Relaxed structures: P42/nmc HfO2(100) on P63mc AlN(11-20)

3 cells of HfO2(100) on 2 of AlN(11-20), with [001] along [0001]; the film is strained by +0.5% and −3.5% in the plane and +0.6% along its normal. The learned potential PET-MAD placed the film on the substrate, for up to three pairs of terminations. DFT then relaxed up to 6 Å on each side of the interface, with the rest of the substrate held and the rest of the film rigid, and the same atoms of each slab alone.

The strained slab of P42/nmc HfO2(100) alone (33 Hf and 66 O atoms), relaxed in r2SCAN+rVV10:
99
Lattice="4.9718 0 0 0 10.7442 0 0 0 32" pbc="T T F"
O 0.153 0.796 6.94
O 0.153 4.379 6.94
O 0.153 7.96 6.94
O 2.544 0.798 6.986
O 2.544 4.377 6.986
O 2.544 7.96 6.986
Hf 1.277 2.588 7.235
Hf 1.276 6.169 7.235
Hf 1.277 9.75 7.235
Hf 3.801 0.797 8.583
Hf 3.801 4.378 8.582
Hf 3.801 7.96 8.582
O 2.501 2.588 8.808
O 4.965 2.588 8.805
O 2.501 6.169 8.807
O 4.965 6.169 8.806
O 4.966 9.75 8.806
O 2.501 9.751 8.807
O 3.067 0.797 10.583
O 3.068 4.378 10.583
O 3.068 7.96 10.583
O 0.583 0.797 10.697
Hf 1.557 2.587 10.701
O 0.583 4.378 10.698
Hf 1.557 6.169 10.701
O 0.583 7.959 10.698
Hf 1.557 9.75 10.701
Hf 4.082 0.797 12.415
O 0.149 2.588 12.417
O 2.633 2.588 12.414
Hf 4.082 4.378 12.415
O 0.149 6.169 12.417
O 2.633 6.169 12.414
Hf 4.082 7.96 12.415
O 0.149 9.751 12.417
O 2.633 9.751 12.414
O 0.558 0.792 14.209
O 3.045 0.788 14.208
Hf 1.597 2.584 14.208
O 0.558 4.374 14.209
O 3.045 4.37 14.208
Hf 1.597 6.165 14.208
O 0.558 7.955 14.209
O 3.045 7.951 14.208
Hf 1.597 9.747 14.208
Hf 4.082 0.797 16.001
O 0.149 2.588 16.003
O 2.633 2.588 16
Hf 4.082 4.378 16.001
O 0.149 6.169 16.003
O 2.633 6.169 16
Hf 4.082 7.96 16.001
O 0.149 9.751 16.003
O 2.633 9.751 16
O 0.558 0.792 17.794
O 3.045 0.788 17.794
Hf 1.597 2.584 17.793
O 0.558 4.374 17.794
O 3.045 4.37 17.794
Hf 1.597 6.165 17.793
O 0.558 7.955 17.794
O 3.045 7.951 17.794
Hf 1.597 9.747 17.793
Hf 4.082 0.797 19.586
O 0.149 2.588 19.588
O 2.633 2.588 19.586
Hf 4.082 4.378 19.586
O 0.149 6.169 19.588
O 2.633 6.169 19.586
Hf 4.082 7.96 19.586
O 0.149 9.751 19.588
O 2.633 9.751 19.586
O 0.587 0.797 21.303
Hf 1.558 2.588 21.294
O 0.587 4.379 21.303
Hf 1.558 6.17 21.294
O 0.587 7.96 21.303
Hf 1.558 9.751 21.294
O 3.073 0.797 21.422
O 3.073 4.378 21.422
O 3.073 7.96 21.422
O 2.493 2.587 23.193
O 4.958 2.588 23.209
O 2.493 6.169 23.193
O 4.958 6.169 23.209
O 2.493 9.75 23.193
O 4.958 9.751 23.209
Hf 3.798 0.796 23.423
Hf 3.798 4.378 23.423
Hf 3.798 7.959 23.423
Hf 1.276 2.589 24.774
Hf 1.276 6.17 24.774
Hf 1.276 9.752 24.774
O 2.546 0.796 25.02
O 2.546 4.378 25.02
O 2.546 7.959 25.02
O 0.156 0.797 25.078
O 0.156 4.379 25.078
O 0.156 7.96 25.078
